Relaxed structures: I4/mcm Nb5Si3(100) on P-1 HfZrO4(001) [baddeleyite (001)]

1 cell of Nb5Si3(100) on 2 of HfZrO4(001), with [001] along [010]; the film is strained by +2.8% and +2.0% in the plane and −1.1% along its normal. The learned potential PET-MAD placed the film on the substrate, for up to three pairs of terminations. DFT then relaxed up to 6 Å on each side of the interface, with the rest of the substrate held and the rest of the film rigid, and the same atoms of each slab alone.

The interface (16 Hf, 30 Nb, 64 O, 18 Si and 16 Zr atoms), relaxed in r2SCAN+rVV10:
144
Lattice="0.0125 5.1936 0 -10.2365 0 0 0 0 50.4" pbc="T T F"
O -7.426 3.72 7.553
O -2.308 3.72 7.553
O -5.13 1.075 7.896
O -0.012 1.075 7.896
Zr -8.667 5.01 8.449
Zr -3.549 5.01 8.449
Hf -6.297 2.479 8.73
Hf -1.179 2.479 8.73
O -9.88 3.677 9.212
O -4.761 3.677 9.212
O -7.875 1.356 9.619
O -2.757 1.356 9.619
O -7.486 3.999 10.123
O -2.368 3.999 10.123
O -5.547 1.725 10.659
O -0.429 1.725 10.659
Hf -8.971 2.856 11.034
Hf -3.852 2.856 11.034
Zr -6.73 0.26 11.416
Zr -1.611 0.26 11.416
O -10.169 4.308 11.779
O -5.051 4.308 11.779
O -8.319 1.36 12.375
O -3.2 1.36 12.375
O -7.843 3.861 12.685
O -2.725 3.861 12.685
O -6.02 0.894 13.371
O -0.902 0.894 13.371
Zr -9.398 4.999 13.646
Zr -4.28 4.999 13.646
Hf -7.189 2.41 14.074
Hf -2.07 2.41 14.074
O -5.461 3.48 14.351
O -0.343 3.48 14.351
O -8.753 1.296 15.055
O -3.635 1.296 15.055
O -8.257 3.943 15.271
O -3.139 3.943 15.271
O -6.431 1.758 15.974
O -1.313 1.758 15.974
Hf -9.822 2.828 16.251
Hf -4.704 2.828 16.251
Zr -7.612 0.239 16.679
Zr -2.494 0.239 16.679
O -5.872 4.344 16.954
O -0.754 4.344 16.954
O -9.192 1.368 17.667
O -4.074 1.368 17.667
O -8.681 3.859 17.883
O -3.563 3.859 17.883
O -6.882 0.883 18.595
O -1.764 0.883 18.595
Zr -5.142 4.988 18.87
Zr -0.024 4.988 18.87
Hf -8.051 2.399 19.298
Hf -2.933 2.399 19.298
O -6.324 3.469 19.575
O -1.205 3.469 19.575
O -9.616 1.284 20.279
O -4.497 1.284 20.279
O -9.12 3.932 20.495
O -4.002 3.932 20.495
O -7.294 1.747 21.198
O -2.175 1.747 21.198
Hf -5.566 2.817 21.475
Hf -0.448 2.817 21.475
Zr -8.475 0.228 21.903
Zr -3.357 0.228 21.903
O -6.735 4.333 22.178
O -1.617 4.333 22.178
O -4.944 1.34 22.896
O -10.04 1.358 22.87
O -9.54 3.849 23.095
O -4.434 3.836 23.151
O -2.609 0.905 23.803
O -7.772 0.792 23.861
Zr -0.883 4.99 24.058
Zr -6.014 4.935 24.152
Hf -3.865 2.333 24.542
Hf -8.838 2.405 24.486
O -7.06 3.323 24.735
O -2.147 3.513 24.753
O -0.212 1.268 25.439
O -5.319 1.17 25.535
O -9.954 3.945 25.693
O -4.832 3.778 25.887
O -8.188 1.883 26.428
O -2.931 1.59 26.468
Hf -1.269 2.775 26.483
Hf -6.43 2.719 26.853
Zr -9.225 0.252 27.023
O -7.445 4.497 27.115
Zr -4.027 0.019 27.18
O -2.354 4.1 27.545
O -5.555 1.182 28.103
O -0.418 2.098 28.2
Nb -7.094 4.922 29.144
Nb -2.504 2.55 29.155
Si -4.859 3.691 29.638
Si -4.774 1.173 29.743
Nb -9.95 3.653 29.849
Nb -9.966 1.006 29.88
Nb -2.587 4.954 30.494
Nb -7.197 2.346 30.565
Si -1.389 2.363 31.469
Si -8.265 4.933 31.463
Nb -4.06 2.449 31.91
Nb -5.59 5.01 31.858
Nb -9.131 2.379 32.557
Nb -0.487 4.97 32.562
Si -6.491 2.392 33.103
Si -3.148 4.997 33.075
Nb -1.958 2.386 33.991
Nb -7.685 4.989 33.992
Si -9.946 1.091 34.725
Nb -4.825 1.09 34.727
Si -9.94 3.687 34.723
Nb -4.82 3.686 34.723
Nb -7.708 2.391 35.475
Nb -1.935 4.984 35.476
Si -3.149 2.387 36.35
Si -6.49 4.983 36.349
Nb -0.49 2.388 36.902
Nb -9.15 4.982 36.902
Nb -5.61 2.388 37.508
Nb -4.032 4.98 37.506
Si -8.276 2.384 38.038
Si -1.366 4.984 38.039
Nb -2.567 2.383 38.92
Nb -7.075 4.982 38.919
Nb -9.944 1.087 39.667
Si -4.827 1.089 39.697
Nb -9.938 3.685 39.669
Si -4.821 3.686 39.698
Nb -7.102 2.386 40.371
Nb -2.54 4.983 40.371
Si -1.328 2.388 41.344
Si -8.312 4.981 41.341
Nb -3.988 2.386 41.853
Nb -5.654 4.986 41.852
Nb -8.998 2.377 42.26
Nb -0.643 4.991 42.258
Si -6.391 2.396 42.884
Si -3.253 4.988 42.885

The strained slab of I4/mcm Nb5Si3(100) alone (30 Nb and 18 Si atoms), relaxed in r2SCAN+rVV10:
48
Lattice="0.0125 5.1936 0 -10.2365 0 0 0 0 26.88" pbc="T T F"
Nb -2.514 2.365 6.616
Nb -7.139 4.97 6.616
Si -4.833 1.071 7.028
Si -4.826 3.668 7.028
Nb -9.951 1.074 7.256
Nb -9.945 3.67 7.262
Nb -7.058 2.372 7.857
Nb -2.595 4.964 7.856
Si -1.388 2.373 8.856
Si -8.265 4.966 8.856
Nb -4.046 2.368 9.275
Nb -5.607 4.967 9.275
Nb -9.178 2.37 9.951
Nb -0.476 4.968 9.951
Si -6.511 2.37 10.438
Si -3.142 4.965 10.437
Nb -1.959 2.37 11.378
Nb -7.695 4.966 11.379
Si -9.952 1.073 12.1
Nb -4.831 1.071 12.102
Si -9.946 3.669 12.098
Nb -4.826 3.668 12.098
Nb -7.714 2.372 12.85
Nb -1.941 4.965 12.851
Si -3.155 2.369 13.725
Si -6.496 4.965 13.724
Nb -0.497 2.369 14.277
Nb -9.156 4.964 14.277
Nb -5.616 2.37 14.883
Nb -4.038 4.962 14.881
Si -8.282 2.366 15.413
Si -1.373 4.966 15.414
Nb -2.574 2.365 16.295
Nb -7.081 4.964 16.294
Nb -9.95 1.069 17.042
Nb -9.944 3.667 17.044
Si -4.834 1.071 17.072
Si -4.827 3.667 17.073
Nb -7.108 2.368 17.746
Nb -2.546 4.965 17.746
Si -1.334 2.369 18.719
Si -8.318 4.963 18.716
Nb -3.995 2.368 19.228
Nb -5.66 4.968 19.227
Nb -9.004 2.359 19.635
Nb -0.649 4.972 19.633
Si -6.397 2.377 20.259
Si -3.259 4.969 20.259

The interface (16 Hf, 30 Nb, 64 O, 18 Si and 16 Zr atoms), relaxed in r2SCAN+rVV10:
144
Lattice="0.0125 5.1936 0 -10.2365 0 0 0 0 50.4" pbc="T T F"
O -7.426 3.72 7.546
O -2.308 3.72 7.546
O -5.13 1.075 7.889
O -0.012 1.075 7.889
Zr -8.667 5.01 8.442
Zr -3.549 5.01 8.442
Hf -6.297 2.479 8.723
Hf -1.179 2.479 8.723
O -9.88 3.677 9.205
O -4.761 3.677 9.205
O -7.875 1.356 9.612
O -2.757 1.356 9.612
O -7.486 3.999 10.116
O -2.368 3.999 10.116
O -5.547 1.725 10.653
O -0.429 1.725 10.653
Hf -8.971 2.856 11.027
Hf -3.852 2.856 11.027
Zr -6.73 0.26 11.409
Zr -1.611 0.26 11.409
O -10.169 4.308 11.773
O -5.051 4.308 11.773
O -8.319 1.36 12.368
O -3.2 1.36 12.368
O -7.843 3.861 12.678
O -2.725 3.861 12.678
O -6.02 0.894 13.364
O -0.902 0.894 13.364
Zr -9.398 4.999 13.639
Zr -4.28 4.999 13.639
Hf -7.189 2.41 14.067
Hf -2.07 2.41 14.067
O -5.461 3.48 14.344
O -0.343 3.48 14.344
O -8.753 1.296 15.048
O -3.635 1.296 15.048
O -8.257 3.943 15.264
O -3.139 3.943 15.264
O -6.431 1.758 15.967
O -1.313 1.758 15.967
Hf -9.822 2.828 16.244
Hf -4.704 2.828 16.244
Zr -7.612 0.239 16.672
Zr -2.494 0.239 16.672
O -5.872 4.344 16.948
O -0.754 4.344 16.948
O -9.192 1.368 17.66
O -4.074 1.368 17.66
O -8.681 3.859 17.876
O -3.563 3.859 17.876
O -6.882 0.883 18.588
O -1.764 0.883 18.588
Zr -5.142 4.988 18.863
Zr -0.024 4.988 18.863
Hf -8.051 2.399 19.291
Hf -2.933 2.399 19.291
O -6.324 3.469 19.568
O -1.205 3.469 19.568
O -9.616 1.284 20.272
O -4.497 1.284 20.272
O -9.12 3.932 20.488
O -4.002 3.932 20.488
O -7.294 1.747 21.191
O -2.175 1.747 21.191
Hf -5.566 2.817 21.468
Hf -0.448 2.817 21.468
Zr -8.475 0.228 21.896
Zr -3.357 0.228 21.896
O -6.735 4.333 22.172
O -1.617 4.333 22.172
O -10.027 1.368 22.849
O -4.914 1.367 22.866
O -9.537 3.873 23.158
O -4.444 3.869 23.162
O -7.677 0.955 23.742
O -2.583 0.918 23.773
Zr -6.037 4.965 24.131
Zr -0.896 4.975 24.112
Hf -8.875 2.388 24.513
Hf -3.808 2.359 24.513
O -2.124 3.534 24.868
O -7.259 3.597 25.013
O -5.297 1.198 25.446
O -0.128 1.242 25.384
O -9.981 3.829 25.885
O -4.883 3.806 25.878
O -7.955 1.521 26.302
O -2.941 1.619 26.34
Hf -1.329 2.705 26.715
Hf -6.439 2.738 26.924
Zr -4.085 0.112 27.038
Zr -9.153 0.181 27.092
O -2.358 4.239 27.58
O -0.571 1.151 27.793
O -7.758 4.02 27.8
O -5.311 1.416 28.01
Si -5.013 4.042 29.303
Si -8.142 1.361 29.397
Nb -2.246 3.977 29.644
Nb -0.57 1.603 29.745
Nb -7.461 3.995 30.03
Nb -5.696 1.434 30.123
Si -3.027 1.505 30.748
Si -10.057 4.076 30.779
Nb -4.267 4.01 31.718
Nb -8.794 1.487 31.806
Si -6.552 0.137 32.361
Si -6.546 2.764 32.377
Nb -1.44 0.178 32.453
Nb -1.429 2.773 32.472
Nb -4.324 1.444 33.149
Nb -8.773 4.075 33.178
Si -10.009 1.46 34.09
Si -3.107 4.072 34.07
Nb -7.336 1.461 34.597
Nb -5.759 4.055 34.597
Nb -2.219 1.461 35.204
Nb -0.641 4.053 35.202
Si -4.877 1.462 35.753
Si -8.219 4.055 35.755
Nb -9.435 1.46 36.628
Nb -3.663 4.055 36.627
Nb -6.553 0.162 37.377
Si -1.437 0.164 37.377
Nb -6.546 2.759 37.381
Si -1.43 2.761 37.379
Nb -3.668 1.46 38.13
Nb -9.429 4.06 38.129
Si -8.215 1.461 39.02
Si -4.88 4.053 39.021
Nb -0.651 1.461 39.543
Nb -2.206 4.059 39.545
Nb -5.771 1.456 40.208
Nb -7.325 4.054 40.211
Si -3.106 1.462 40.646
Si -9.987 4.059 40.645
Nb -8.769 1.46 41.593
Nb -4.318 4.052 41.592
Nb -1.434 0.163 42.237
Nb -1.426 2.766 42.231
Si -6.551 0.158 42.471
Si -6.543 2.757 42.474
Nb -4.21 1.448 42.87
Nb -8.885 4.058 42.866

The strained slab of I4/mcm Nb5Si3(100) alone (30 Nb and 18 Si atoms), relaxed in r2SCAN+rVV10:
48
Lattice="0.0125 5.1936 0 -10.2365 0 0 0 0 26.88" pbc="T T F"
Si -8.175 1.45 6.568
Si -5.068 4.041 6.568
Nb -0.56 1.445 7.254
Nb -2.445 4.044 7.254
Nb -5.806 1.446 7.595
Nb -7.437 4.045 7.595
Si -3.127 1.449 8.175
Si -10.115 4.041 8.176
Nb -8.904 1.447 9.098
Nb -4.339 4.043 9.097
Si -6.627 0.148 9.772
Si -6.621 2.745 9.771
Nb -1.509 0.148 9.854
Nb -1.503 2.745 9.853
Nb -4.393 1.446 10.583
Nb -8.85 4.044 10.584
Si -10.065 1.444 11.464
Si -3.178 4.046 11.463
Nb -7.409 1.448 11.994
Nb -5.832 4.042 11.994
Nb -2.292 1.448 12.601
Nb -0.715 4.04 12.599
Si -4.95 1.449 13.15
Si -8.292 4.042 13.152
Nb -9.509 1.448 14.026
Nb -3.736 4.042 14.024
Nb -6.627 0.149 14.774
Si -1.511 0.151 14.774
Nb -6.619 2.747 14.778
Si -1.504 2.748 14.776
Nb -3.742 1.447 15.527
Nb -9.502 4.047 15.526
Si -8.288 1.448 16.418
Si -4.954 4.04 16.418
Nb -0.724 1.449 16.941
Nb -2.28 4.046 16.942
Nb -5.844 1.443 17.605
Nb -7.399 4.041 17.608
Si -3.179 1.45 18.043
Si -10.06 4.046 18.042
Nb -8.843 1.447 18.99
Nb -4.392 4.039 18.989
Nb -1.508 0.15 19.634
Nb -1.499 2.753 19.628
Si -6.624 0.145 19.868
Si -6.616 2.744 19.871
Nb -4.284 1.436 20.267
Nb -8.958 4.045 20.263

The interface (16 Hf, 30 Nb, 64 O, 18 Si and 16 Zr atoms), relaxed in r2SCAN+rVV10:
144
Lattice="0.0125 5.1936 0 -10.2365 0 0 0 0 50.4" pbc="T T F"
O -6.997 4.133 7.549
O -1.879 4.133 7.549
O -9.768 1.612 7.87
O -4.649 1.612 7.87
Hf -8.231 2.866 8.473
Hf -3.113 2.866 8.473
Zr -5.858 0.219 8.678
Zr -0.739 0.219 8.678
O -9.467 4.178 9.213
O -4.349 4.178 9.213
O -7.433 1.336 9.609
O -2.315 1.336 9.609
O -7.08 3.843 10.132
O -1.962 3.843 10.132
O -5.126 0.973 10.649
O -0.008 0.973 10.649
Zr -8.561 5.004 11.042
Zr -3.443 5.004 11.042
Hf -6.305 2.415 11.425
Hf -1.187 2.415 11.425
O -9.76 3.546 11.789
O -4.642 3.546 11.789
O -7.881 1.329 12.376
O -2.763 1.329 12.376
O -7.42 3.974 12.692
O -2.302 3.974 12.692
O -5.569 1.769 13.364
O -0.45 1.769 13.364
Hf -8.959 2.839 13.641
Hf -3.841 2.839 13.641
Zr -6.75 0.25 14.069
Zr -1.632 0.25 14.069
O -10.128 4.355 14.344
O -5.01 4.355 14.344
O -8.329 1.379 15.056
O -3.211 1.379 15.056
O -7.819 3.871 15.272
O -2.7 3.871 15.272
O -6.02 0.894 15.984
O -0.902 0.894 15.984
Zr -9.398 4.999 16.259
Zr -4.28 4.999 16.259
Hf -7.189 2.41 16.687
Hf -2.07 2.41 16.687
O -5.461 3.48 16.965
O -0.343 3.48 16.965
O -8.753 1.296 17.668
O -3.635 1.296 17.668
O -8.257 3.943 17.884
O -3.139 3.943 17.884
O -6.431 1.758 18.588
O -1.313 1.758 18.588
Hf -9.822 2.828 18.865
Hf -4.704 2.828 18.865
Zr -7.612 0.239 19.293
Zr -2.494 0.239 19.293
O -5.872 4.344 19.568
O -0.754 4.344 19.568
O -9.192 1.368 20.28
O -4.074 1.368 20.28
O -8.681 3.859 20.496
O -3.563 3.859 20.496
O -6.882 0.883 21.208
O -1.764 0.883 21.208
Zr -5.142 4.988 21.483
Zr -0.024 4.988 21.483
Hf -8.051 2.399 21.911
Hf -2.933 2.399 21.911
O -6.324 3.469 22.188
O -1.205 3.469 22.188
O -9.59 1.265 22.857
O -4.478 1.266 22.877
O -9.115 3.908 23.165
O -4.019 3.913 23.167
O -7.229 1.666 23.744
O -2.133 1.697 23.773
Hf -5.602 2.83 24.129
Hf -0.463 2.815 24.109
Zr -8.427 0.221 24.516
Zr -3.362 0.247 24.52
O -1.669 4.249 24.873
O -6.806 4.188 25.018
O -9.923 1.379 25.397
O -4.857 1.434 25.463
O -9.536 3.941 25.903
O -4.437 3.976 25.885
O -2.5 1.005 26.35
O -7.522 1.097 26.308
Zr -0.885 5.085 26.75
Hf -3.665 2.483 27.034
Zr -6.008 5.048 26.967
Hf -8.73 2.409 27.092
O -1.975 3.541 27.589
O -0.14 1.485 27.811
O -7.366 3.753 27.816
O -4.837 1.17 28.035
Si -4.598 3.716 29.304
Si -7.709 1.224 29.39
Nb -1.812 3.798 29.641
Nb -0.137 0.98 29.752
Nb -7.041 3.783 30.034
Nb -5.269 1.132 30.133
Si -2.593 1.073 30.753
Si -9.629 3.69 30.784
Nb -3.831 3.759 31.714
Nb -8.358 1.089 31.805
Si -6.113 2.438 32.362
Si -6.107 5.002 32.384
Nb -1.002 2.396 32.457
Nb -0.991 4.996 32.477
Nb -3.893 1.128 33.151
Nb -8.341 3.695 33.18
Si -9.574 1.107 34.091
Si -2.675 3.702 34.072
Nb -6.903 1.116 34.599
Nb -5.326 3.711 34.599
Nb -1.786 1.117 35.205
Nb -0.208 3.709 35.203
Si -4.444 1.118 35.755
Si -7.785 3.711 35.756
Nb -9.002 1.116 36.63
Nb -3.23 3.711 36.628
Nb -6.113 2.415 37.383
Si -0.997 2.417 37.381
Nb -6.108 5.011 37.379
Si -0.992 5.013 37.379
Nb -3.235 1.116 38.132
Nb -8.996 3.716 38.131
Si -7.782 1.117 39.022
Si -4.447 3.709 39.023
Nb -0.218 1.117 39.545
Nb -1.773 3.714 39.547
Nb -5.338 1.112 40.209
Nb -6.892 3.71 40.213
Si -2.673 1.118 40.648
Si -9.554 3.715 40.646
Nb -8.336 1.115 41.595
Nb -3.885 3.708 41.593
Nb -0.993 2.422 42.233
Nb -0.989 5.012 42.239
Si -6.11 2.413 42.475
Si -6.105 5.007 42.473
Nb -3.777 1.104 42.871
Nb -8.452 3.714 42.868
